Relaxed crystal structures

Y2Sc2ZrP3 (P-3m1), relaxed in r2SCAN+rVV10:
{"group": "P-3m1", "cell": {"a": 3.801, "c": 14.67}, "sites": [["Y", "2d", "1/3", "2/3", 0.3876], ["Sc", "2d", "1/3", "2/3", 0.8083], ["Zr", "1a", 0, 0, 0], ["P", "1b", 0, 0, 0.5], ["P", "2d", "1/3", "2/3", 0.1034]]}

Y2Sc2ZrP3 (Pnma), relaxed in r2SCAN+rVV10:
{"group": "Pnma", "cell": {"a": 11.025, "b": 8.055, "c": 7.248}, "sites": [["Sc", "8d", 0.0656, 0.0485, 0.1905], ["Y", "4c", 0.2214, 0.25, 0.8308], ["Y", "4c", 0.2942, 0.25, 0.3461], ["Zr", "4c", 0.0007, 0.25, 0.5292], ["P", "8d", 0.3344, 0.0066, 0.0574], ["P", "4c", 0.483, 0.25, 0.5839]]}

Y2Sc2ZrP3 (I-4m2), relaxed in r2SCAN+rVV10:
{"group": "I-4m2", "cell": {"a": 3.926, "c": 21.77}, "sites": [["Sc", "2a", 0, 0, 0], ["P", "2b", 0, 0, 0.5], ["Sc", "2c", 0, 0.5, 0.25], ["Zr", "2d", 0, 0.5, 0.75], ["P", "4e", 0, 0, 0.1565], ["Y", "4e", 0, 0, 0.3782]]}

Y2Sc2ZrP3 (P4/nmm), relaxed in r2SCAN+rVV10:
{"group": "P4/nmm", "origin": 2, "cell": {"a": 3.912, "c": 116.066}, "sites": [["Y", "2c", 0.25, 0.25, 0.0123], ["P", "2c", 0.25, 0.25, 0.9877], ["P", "2c", 0.25, 0.25, 0.0369], ["Y", "2c", 0.25, 0.25, 0.9631], ["Y", "2c", 0.25, 0.25, 0.0614], ["P", "2c", 0.25, 0.25, 0.9386], ["P", "2c", 0.25, 0.25, 0.086], ["Y", "2c", 0.25, 0.25, 0.914], ["Y", "2c", 0.25, 0.25, 0.1106], ["P", "2c", 0.25, 0.25, 0.8894], ["P", "2c", 0.25, 0.25, 0.1352], ["Y", "2c", 0.25, 0.25, 0.8649], ["Y", "2c", 0.25, 0.25, 0.1597], ["P", "2c", 0.25, 0.25, 0.8403], ["P", "2c", 0.25, 0.25, 0.1843], ["Y", "2c", 0.25, 0.25, 0.8157], ["Y", "2c", 0.25, 0.25, 0.2089], ["P", "2c", 0.25, 0.25, 0.7912], ["P", "2c", 0.25, 0.25, 0.2336], ["Y", "2c", 0.25, 0.25, 0.7667], ["Sc", "2c", 0.25, 0.25, 0.2568], ["P", "2c", 0.25, 0.25, 0.7428], ["P", "2c", 0.25, 0.25, 0.2795], ["Sc", "2c", 0.25, 0.25, 0.7205], ["Sc", "2c", 0.25, 0.25, 0.302], ["P", "2c", 0.25, 0.25, 0.6979], ["P", "2c", 0.25, 0.25, 0.3248], ["Sc", "2c", 0.25, 0.25, 0.6757], ["Sc", "2c", 0.25, 0.25, 0.3468], ["P", "2c", 0.25, 0.25, 0.6529], ["Zr", "2c", 0.25, 0.25, 0.6312], ["Sc", "2c", 0.25, 0.25, 0.3824], ["Zr", "2c", 0.25, 0.25, 0.6038], ["Sc", "2c", 0.25, 0.25, 0.4101], ["Zr", "2c", 0.25, 0.25, 0.5763], ["Sc", "2c", 0.25, 0.25, 0.4376], ["Zr", "2c", 0.25, 0.25, 0.5485], ["Sc", "2c", 0.25, 0.25, 0.4653], ["Zr", "2c", 0.25, 0.25, 0.5214], ["Sc", "2c", 0.25, 0.25, 0.4929]]}

Y2Sc2ZrP3 (P21/m), relaxed in r2SCAN+rVV10:
{"group": "P2_1/m", "cell": {"a": 7.232, "b": 3.803, "c": 12.373, "beta": 100.75}, "sites": [["Sc", "2e", 0.5432, 0.25, 0.124], ["P", "2e", 0.2524, 0.25, 0.9536], ["P", "2e", 0.212, 0.25, 0.2401], ["P", "2e", 0.7656, 0.25, 0.3806], ["Sc", "2e", 0.1691, 0.75, 0.0781], ["Y", "2e", 0.9221, 0.75, 0.2641], ["Y", "2e", 0.4564, 0.75, 0.3543], ["Zr", "2e", 0.8539, 0.75, 0.5367]]}

Y2Sc2ZrP3 (P21/m), relaxed in r2SCAN+rVV10:
{"group": "P2_1/m", "cell": {"a": 7.085, "b": 3.779, "c": 12.728, "beta": 102.74}, "sites": [["Y", "2e", 0.5568, 0.25, 0.1289], ["P", "2e", 0.2261, 0.25, 0.9564], ["P", "2e", 0.236, 0.25, 0.25], ["P", "2e", 0.7761, 0.25, 0.3799], ["Sc", "2e", 0.1641, 0.75, 0.0859], ["Y", "2e", 0.9429, 0.75, 0.2715], ["Sc", "2e", 0.4732, 0.75, 0.343], ["Zr", "2e", 0.8298, 0.75, 0.5338]]}

Y2Sc3P3 (C2/m), relaxed in r2SCAN+rVV10:
{"group": "C2/m", "cell": {"a": 12.623, "b": 3.874, "c": 9.067, "beta": 121.38}, "sites": [["Sc", "2a", 0, 0, 0], ["Y", "4i", 0.5936, 0, 0.3861], ["Sc", "4i", 0.2056, 0, 0.8051], ["P", "4i", 0.2028, 0, 0.2829], ["P", "2c", 0, 0, 0.5]]}

Y2Sc2ZrP3 (C2/m), relaxed in r2SCAN+rVV10:
{"group": "C2/m", "cell": {"a": 20.909, "b": 3.81, "c": 9.837, "beta": 117.98}, "sites": [["Zr", "4i", 0.0824, 0, 0.064], ["Sc", "4i", 0.5174, 0, 0.2285], ["Y", "4i", 0.7141, 0, 0.3463], ["Y", "4i", 0.6716, 0, 0.9494], ["Sc", "4i", 0.6202, 0, 0.597], ["P", "4i", 0.1281, 0, 0.4037], ["P", "4i", 0.0729, 0, 0.7525], ["P", "4i", 0.2373, 0, 0.1777]]}

Y2Sc2ZrP3 (P-1), relaxed in r2SCAN+rVV10:
{"group": "P-1", "cell": {"a": 6.743, "b": 6.744, "c": 45.675, "alpha": 88.62, "beta": 92.87, "gamma": 120}, "sites": [["P", "2i", 0.3333, 0.6666, 0], ["Y", "2i", 0.3518, 0.0003, 0.0372], ["Y", "2i", 0.6737, 0.6612, 0.0372], ["Y", "2i", 0.0128, 0.3394, 0.0372], ["P", "2i", 0.6916, 0.0006, 0.0722], ["P", "2i", 0.0249, 0.6676, 0.0722], ["P", "2i", 0.358, 0.3337, 0.0722], ["Y", "2i", 0.0371, 0.001, 0.1094], ["Y", "2i", 0.371, 0.6671, 0.1096], ["Y", "2i", 0.7049, 0.3348, 0.1096], ["P", "2i", 0.3834, 0.0013, 0.1454], ["P", "2i", 0.7167, 0.6679, 0.1456], ["P", "2i", 0.05, 0.3346, 0.1456], ["Y", "2i", 0.7273, 0.0015, 0.1819], ["Y", "2i", 0.0644, 0.6701, 0.1819], ["Y", "2i", 0.3959, 0.333, 0.1819], ["P", "2i", 0.0664, 0.0019, 0.2189], ["P", "2i", 0.4086, 0.6596, 0.2189], ["P", "2i", 0.7508, 0.3441, 0.2189], ["Y", "2i", 0.4201, 0.0021, 0.2523], ["Sc", "2i", 0.7531, 0.6688, 0.2513], ["Sc", "2i", 0.0864, 0.3355, 0.2513], ["P", "2i", 0.7691, 0.0023, 0.2871], ["P", "2i", 0.0949, 0.6653, 0.2871], ["P", "2i", 0.432, 0.3397, 0.2871], ["Sc", "2i", 0.0967, 0.0026, 0.3171], ["Sc", "2i", 0.4425, 0.6569, 0.3171], ["Sc", "2i", 0.7879, 0.3488, 0.3171], ["P", "2i", 0.7884, 0.6703, 0.3507], ["P", "2i", 0.1189, 0.3357, 0.3502], ["Sc", "2i", 0.4677, 0.0022, 0.3901], ["Zr", "2i", 0.9633, 0.005, 0.3894], ["Zr", "2i", 0.4659, 0.493, 0.3889], ["Zr", "2i", 0.9774, 0.5108, 0.3894], ["Zr", "2i", 0.1557, 0.3372, 0.4446], ["Sc", "2i", 0.6558, 0.3385, 0.444], ["Sc", "2i", 0.6499, 0.8298, 0.444], ["Sc", "2i", 0.149, 0.8368, 0.4438], ["Sc", "1b", 0, 0, 0.5], ["Zr", "1f", 0.5, 0, 0.5], ["Sc", "1g", 0, 0.5, 0.5], ["Zr", "1h", 0.5, 0.5, 0.5]]}

Y2Sc2ZrP3 (P21/m), relaxed in r2SCAN+rVV10:
{"group": "P2_1/m", "cell": {"a": 14.216, "b": 3.716, "c": 14.532, "beta": 119.43}, "sites": [["Y", "2e", 0.3368, 0.25, 0.6733], ["Y", "2e", 0.5471, 0.25, 0.6166], ["Y", "2e", 0.3812, 0.25, 0.9326], ["Y", "2e", 0.0718, 0.25, 0.4574], ["Sc", "2e", 0.2539, 0.25, 0.3874], ["Sc", "2e", 0.62, 0.25, 0.8692], ["Sc", "2e", 0.1327, 0.25, 0.7478], ["Sc", "2e", -0.0033, 0.25, 0.172], ["Zr", "2e", 0.8361, 0.25, 0.82], ["Zr", "2e", 0.1513, 0.25, 1.0108], ["P", "2e", 0.3768, 0.75, 0.5311], ["P", "2e", 0.4722, 0.75, 0.8504], ["P", "2e", 0.1529, 0.75, 0.6258], ["P", "2e", 0.0874, 0.75, 0.3203], ["P", "2e", 0.6889, 0.75, 0.7727], ["P", "2e", 0.2202, 0.75, 0.9206]]}

YP (P-6m2), relaxed in r2SCAN+rVV10:
{"group": "P-6m2", "cell": {"a": 3.896, "c": 3.565}, "sites": [["Y", "1a", 0, 0, 0], ["P", "1d", "1/3", "2/3", 0.5]]}

Y2Sc2ZrP3 (C2221), relaxed in r2SCAN+rVV10:
{"group": "C222_1", "cell": {"a": 13.724, "b": 8.072, "c": 5.649}, "sites": [["Sc", "4a", 0.3331, 0, 0], ["Zr", "4a", 0.6668, 0, 0], ["Sc", "4b", 0, 0.265, 0.25], ["Y", "8c", 0.1253, 0.8725, 0.2499], ["P", "4b", 0, 0.6054, 0.25], ["P", "8c", 0.3102, 0.6969, 0.2503]]}

Y2Sc2ZrP3 (Cmcm), relaxed in r2SCAN+rVV10:
{"group": "Cmcm", "cell": {"a": 13.693, "b": 8.069, "c": 5.63}, "sites": [["Sc", "8e", 0.3337, 0, 0], ["Zr", "4c", 0, 0.2693, 0.25], ["Y", "8g", 0.1251, 0.8738, 0.25], ["P", "4c", 0, 0.6064, 0.25], ["P", "8g", 0.3091, 0.6968, 0.25]]}

Y2Sc2ZrP3 (Ama2), relaxed in r2SCAN+rVV10:
{"group": "Ama2", "cell": {"a": 5.662, "b": 8.066, "c": 13.715}, "sites": [["Sc", "4a", 0, 0, 0.3333], ["Zr", "4a", 0, 0, 0.6666], ["Sc", "4b", 0.25, 0.2648, 0.0011], ["Y", "4b", 0.25, 0.8712, 0.1249], ["Y", "4b", 0.25, 0.8741, 0.8743], ["P", "4b", 0.25, 0.605, -0.0009], ["P", "4b", 0.25, 0.6987, 0.3103], ["P", "4b", 0.25, 0.6956, 0.6906]]}

Y2Sc2ZrP3 (P1), relaxed in r2SCAN+rVV10:
{"group": "P1", "cell": {"a": 6.8, "b": 11.778, "c": 45.51, "alpha": 83.43, "beta": 86.59, "gamma": 89.92}, "sites": [["Y", "1a", 0, 0, 0], ["Y", "1a", 0.0019, 0.6658, 0.0001], ["Y", "1a", 0.0228, 0.0043, 0.3648], ["Y", "1a", 0.0228, 0.3376, 0.3648], ["Y", "1a", 0.0229, 0.6709, 0.3648], ["Y", "1a", 0.1102, 0.1022, 0.1447], ["Y", "1a", 0.1102, 0.4351, 0.1447], ["Y", "1a", 0.1108, 0.7686, 0.1447], ["Y", "1a", 0.2187, 0.2035, 0.2915], ["Y", "1a", 0.2187, 0.5368, 0.2915], ["Y", "1a", 0.2187, 0.8702, 0.2915], ["Y", "1a", 0.3054, 0.6338, 0.0715], ["Y", "1a", 0.3051, 0.9685, 0.0716], ["Y", "1a", 0.3079, 0.301, 0.0716], ["Y", "1a", 0.3271, 0.3052, 0.4379], ["Y", "1a", 0.3271, 0.6385, 0.4379], ["Y", "1a", 0.3271, 0.9718, 0.4379], ["Y", "1a", 0.4146, 0.0694, 0.218], ["Y", "1a", 0.4146, 0.4027, 0.218], ["Y", "1a", 0.4146, 0.7361, 0.218], ["Y", "1a", 0.5002, 0.5, 0.0001], ["Y", "1a", 0.5023, 0.1659, 0], ["Y", "1a", 0.5229, 0.1709, 0.3648], ["Y", "1a", 0.5228, 0.5043, 0.3648], ["Y", "1a", 0.5228, 0.8376, 0.3648], ["Y", "1a", 0.6101, 0.6022, 0.1447], ["Y", "1a", 0.6102, 0.9351, 0.1447], ["Y", "1a", 0.6109, 0.2686, 0.1447], ["Y", "1a", 0.7187, 0.0368, 0.2915], ["Y", "1a", 0.7187, 0.3702, 0.2915], ["Y", "1a", 0.7187, 0.7035, 0.2915], ["Y", "1a", 0.8051, 0.4685, 0.0716], ["Y", "1a", 0.8056, 0.1338, 0.0715], ["Y", "1a", 0.8078, 0.801, 0.0716], ["Y", "1a", 0.8271, 0.1385, 0.4379], ["Y", "1a", 0.8271, 0.4719, 0.4379], ["Y", "1a", 0.8271, 0.8052, 0.4379], ["Y", "1a", 0.9146, 0.2361, 0.218], ["Y", "1a", 0.9145, 0.5694, 0.218], ["Y", "1a", 0.9146, 0.9027, 0.218], ["Sc", "1a", 0.0019, 0.3333, 0.0007], ["Sc", "1a", 0.0121, 0.3172, 0.6328], ["Sc", "1a", 0.0141, 0.7939, 0.633], ["Sc", "1a", 0.1323, 0.4402, 0.5065], ["Sc", "1a", 0.1319, 0.7758, 0.5065], ["Sc", "1a", 0.1353, 0.1083, 0.5065], ["Sc", "1a", 0.1465, 0.9597, 0.8685], ["Sc", "1a", 0.1816, 0.1462, 0.8137], ["Sc", "1a", 0.1845, 0.6419, 0.8155], ["Sc", "1a", 0.185, 0.5236, 0.9334], ["Sc", "1a", 0.1881, 0.8648, 0.934], ["Sc", "1a", 0.2058, 0.1956, 0.934], ["Sc", "1a", 0.2276, 0.0553, 0.6331], ["Sc", "1a", 0.405, 0.7062, 0.877], ["Sc", "1a", 0.4193, 0.1994, 0.8704], ["Sc", "1a", 0.4255, 0.8896, 0.8153], ["Sc", "1a", 0.431, 0.3907, 0.814], ["Sc", "1a", 0.4385, 0.746, 0.57], ["Sc", "1a", 0.4417, 0.415, 0.5698], ["Sc", "1a", 0.4437, 0.0789, 0.5699], ["Sc", "1a", 0.5015, 0.833, 0.0008], ["Sc", "1a", 0.5134, 0.294, 0.633], ["Sc", "1a", 0.5128, 0.8172, 0.6329], ["Sc", "1a", 0.6319, 0.2757, 0.5065], ["Sc", "1a", 0.6322, 0.9402, 0.5065], ["Sc", "1a", 0.6353, 0.6083, 0.5065], ["Sc", "1a", 0.6455, 0.4594, 0.8685], ["Sc", "1a", 0.6797, 0.6471, 0.8136], ["Sc", "1a", 0.6834, 0.1411, 0.8154], ["Sc", "1a", 0.684, 0.0225, 0.9335], ["Sc", "1a", 0.688, 0.3653, 0.934], ["Sc", "1a", 0.7031, 0.6955, 0.9341], ["Sc", "1a", 0.7276, 0.5553, 0.633], ["Sc", "1a", 0.9023, 0.2054, 0.8783], ["Sc", "1a", 0.9189, 0.6992, 0.8705], ["Sc", "1a", 0.9243, 0.3913, 0.8155], ["Sc", "1a", 0.9312, 0.8898, 0.814], ["Sc", "1a", 0.9384, 0.2459, 0.5699], ["Sc", "1a", 0.9414, 0.9151, 0.5699], ["Sc", "1a", 0.9438, 0.5788, 0.5699], ["Zr", "1a", 0.1546, 0.4392, 0.8709], ["Zr", "1a", 0.2011, 0.4999, 0.759], ["Zr", "1a", 0.2034, 0.9966, 0.759], ["Zr", "1a", 0.2289, 0.1976, 0.6886], ["Zr", "1a", 0.2358, 0.6987, 0.6872], ["Zr", "1a", 0.2521, 0.555, 0.6311], ["Zr", "1a", 0.4413, 0.7528, 0.7585], ["Zr", "1a", 0.4615, 0.2535, 0.7587], ["Zr", "1a", 0.4749, 0.9497, 0.6874], ["Zr", "1a", 0.4801, 0.4447, 0.6873], ["Zr", "1a", 0.6556, 0.9407, 0.8707], ["Zr", "1a", 0.7007, 0, 0.759], ["Zr", "1a", 0.7044, 0.4959, 0.759], ["Zr", "1a", 0.7295, 0.6975, 0.6886], ["Zr", "1a", 0.7354, 0.1986, 0.6871], ["Zr", "1a", 0.7518, 0.0552, 0.6312], ["Zr", "1a", 0.9415, 0.2529, 0.7581], ["Zr", "1a", 0.9618, 0.7543, 0.7585], ["Zr", "1a", 0.9754, 0.4498, 0.6873], ["Zr", "1a", 0.9794, 0.9445, 0.6873], ["P", "1a", 0.0666, 0.0531, 0.2547], ["P", "1a", 0.0666, 0.3864, 0.2547], ["P", "1a", 0.0666, 0.7198, 0.2547], ["P", "1a", 0.1501, 0.1555, 0.034], ["P", "1a", 0.1501, 0.4802, 0.0342], ["P", "1a", 0.1629, 0.8177, 0.034], ["P", "1a", 0.1749, 0.1545, 0.4018], ["P", "1a", 0.1747, 0.4878, 0.4018], ["P", "1a", 0.1748, 0.8213, 0.4018], ["P", "1a", 0.2136, 0.3495, 0.7235], ["P", "1a", 0.2625, 0.5857, 0.1812], ["P", "1a", 0.2625, 0.9191, 0.1812], ["P", "1a", 0.2626, 0.2524, 0.1812], ["P", "1a", 0.2857, 0.2592, 0.5416], ["P", "1a", 0.2858, 0.5926, 0.5418], ["P", "1a", 0.2861, 0.9261, 0.5411], ["P", "1a", 0.3415, 0.349, 0.9636], ["P", "1a", 0.3506, 0.0112, 0.9636], ["P", "1a", 0.3524, 0.6849, 0.96], ["P", "1a", 0.3707, 0.0205, 0.3283], ["P", "1a", 0.3707, 0.3538, 0.3283], ["P", "1a", 0.3707, 0.6872, 0.3283], ["P", "1a", 0.4584, 0.1183, 0.1078], ["P", "1a", 0.4583, 0.4516, 0.1078], ["P", "1a", 0.4585, 0.7852, 0.1076], ["P", "1a", 0.4673, 0.5964, 0.7236], ["P", "1a", 0.4678, 0.1003, 0.7234], ["P", "1a", 0.4784, 0.4555, 0.4755], ["P", "1a", 0.4784, 0.7881, 0.4755], ["P", "1a", 0.4796, 0.1219, 0.4755], ["P", "1a", 0.5666, 0.2198, 0.2547], ["P", "1a", 0.5666, 0.5531, 0.2547], ["P", "1a", 0.5666, 0.8865, 0.2547], ["P", "1a", 0.65, 0.6554, 0.0341], ["P", "1a", 0.6501, 0.9803, 0.0342], ["P", "1a", 0.6633, 0.3176, 0.034], ["P", "1a", 0.6748, 0.3213, 0.4018], ["P", "1a", 0.6749, 0.6545, 0.4018], ["P", "1a", 0.6747, 0.9878, 0.4018], ["P", "1a", 0.7127, 0.8492, 0.7235], ["P", "1a", 0.7625, 0.0857, 0.1812], ["P", "1a", 0.7624, 0.4191, 0.1812], ["P", "1a", 0.7626, 0.7524, 0.1812], ["P", "1a", 0.7857, 0.0925, 0.5418], ["P", "1a", 0.7863, 0.4261, 0.5411], ["P", "1a", 0.7857, 0.7592, 0.5416], ["P", "1a", 0.8413, 0.8485, 0.9636], ["P", "1a", 0.8508, 0.5116, 0.9636], ["P", "1a", 0.853, 0.1847, 0.9595], ["P", "1a", 0.8707, 0.1872, 0.3283], ["P", "1a", 0.8707, 0.5205, 0.3283], ["P", "1a", 0.8707, 0.8538, 0.3283], ["P", "1a", 0.9583, 0.6183, 0.1078], ["P", "1a", 0.9584, 0.9517, 0.1078], ["P", "1a", 0.9586, 0.2851, 0.1076], ["P", "1a", 0.9666, 0.0963, 0.7235], ["P", "1a", 0.9682, 0.6004, 0.7235], ["P", "1a", 0.9785, 0.2881, 0.4755], ["P", "1a", 0.9784, 0.9555, 0.4755], ["P", "1a", 0.9796, 0.6219, 0.4755]]}

Y2Sc2ZrP3 (P21/c), relaxed in r2SCAN:
{"group": "P2_1/c", "cell": {"a": 8.139, "b": 7.228, "c": 10.978, "beta": 90.18}, "sites": [["Zr", "4e", 0.0512, 0.1841, 0.0612], ["Sc", "4e", 0.4474, 0.1862, 0.0661], ["Y", "4e", 0.2468, 0.8339, 0.2203], ["Y", "4e", 0.2485, 0.3474, 0.2932], ["Sc", "4e", 0.2506, 0.5305, 0.0014], ["P", "4e", 0.0083, 0.0598, 0.3372], ["P", "4e", 0.4928, 0.0558, 0.3349], ["P", "4e", 0.2545, 0.5889, 0.4798]]}

Y2Sc2ZrP3 (P21/m), relaxed in r2SCAN:
{"group": "P2_1/m", "cell": {"a": 10.964, "b": 8.146, "c": 7.236, "beta": 89.69}, "sites": [["Zr", "4f", 0.0608, 0.0536, 0.1825], ["Sc", "4f", 0.5657, 0.0496, 0.3134], ["Y", "2e", 0.2166, 0.25, 0.8351], ["Y", "2e", 0.7233, 0.25, 0.6686], ["Y", "2e", 0.2923, 0.25, 0.3471], ["Y", "2e", 0.7931, 0.25, 0.1528], ["Sc", "2e", 0.0006, 0.25, 0.5292], ["Sc", "2e", 0.502, 0.25, 0.9682], ["P", "4f", 0.3348, 0.0084, 0.0572], ["P", "4f", 0.8378, 0.0074, 0.4402], ["P", "2e", 0.4825, 0.25, 0.5841], ["P", "2e", 0.9753, 0.25, 0.9032]]}

Y2Sc2ZrP3 (P21/c), relaxed in r2SCAN+rVV10:
{"group": "P2_1/c", "cell": {"a": 8.126, "b": 7.21, "c": 10.928, "beta": 90.16}, "sites": [["Zr", "4e", 0.051, 0.1842, 0.0615], ["Sc", "4e", 0.4474, 0.1862, 0.0662], ["Y", "4e", 0.2469, 0.8333, 0.2207], ["Y", "4e", 0.2487, 0.3473, 0.2931], ["Sc", "4e", 0.2507, 0.5304, 0.0014], ["P", "4e", 0.0083, 0.06, 0.337], ["P", "4e", 0.4928, 0.0564, 0.3348], ["P", "4e", 0.2545, 0.5892, 0.4797]]}

Y2Sc2ZrP3 (P212121), relaxed in r2SCAN+rVV10:
{"group": "P2_12_12_1", "cell": {"a": 10.953, "b": 8.099, "c": 7.221}, "sites": [["Zr", "4a", 0.0638, 0.0477, 0.9378], ["Sc", "4a", 0.0624, 0.4442, 0.9344], ["Y", "4a", 0.2197, 0.2506, 0.5853], ["Y", "4a", 0.2928, 0.2502, 0.0993], ["Sc", "4a", 0.0012, 0.2489, 0.2805], ["P", "4a", 0.333, 0.0076, 0.8073], ["P", "4a", 0.3397, 0.4923, 0.8126], ["P", "4a", 0.4803, 0.2565, 0.3375]]}

Y2Sc2ZrP3 (I4mm), relaxed in r2SCAN+rVV10:
{"group": "I4mm", "cell": {"a": 3.968, "c": 41.468}, "sites": [["Y", "2a", 0, 0, 0], ["Y", "2a", 0, 0, 0.1884], ["Y", "2a", 0, 0, 0.432], ["Y", "2a", 0, 0, 0.7419], ["Sc", "2a", 0, 0, 0.56], ["Sc", "2a", 0, 0, 0.8718], ["Sc", "4b", 0, 0.5, 0.1222], ["Zr", "4b", 0, 0.5, 0.3093], ["P", "2a", 0, 0, 0.0735], ["P", "2a", 0, 0, 0.2601], ["P", "2a", 0, 0, 0.3585], ["P", "2a", 0, 0, 0.4993], ["P", "2a", 0, 0, 0.6704], ["P", "2a", 0, 0, 0.9325]]}

Y2Sc2ZrP3 (Imm2), relaxed in r2SCAN+rVV10:
{"group": "Imm2", "cell": {"a": 3.978, "b": 3.974, "c": 41.395}, "sites": [["Y", "2a", 0, 0, 0], ["Y", "2a", 0, 0, 0.189], ["Y", "2a", 0, 0, 0.4319], ["Y", "2a", 0, 0, 0.7422], ["Sc", "2a", 0, 0, 0.5602], ["Sc", "2a", 0, 0, 0.8717], ["Sc", "2b", 0, 0.5, 0.1222], ["Zr", "2b", 0, 0.5, 0.6221], ["Sc", "2b", 0, 0.5, 0.3095], ["Zr", "2b", 0, 0.5, 0.8097], ["P", "2a", 0, 0, 0.0738], ["P", "2a", 0, 0, 0.2606], ["P", "2a", 0, 0, 0.3582], ["P", "2a", 0, 0, 0.4993], ["P", "2a", 0, 0, 0.6706], ["P", "2a", 0, 0, 0.9325]]}
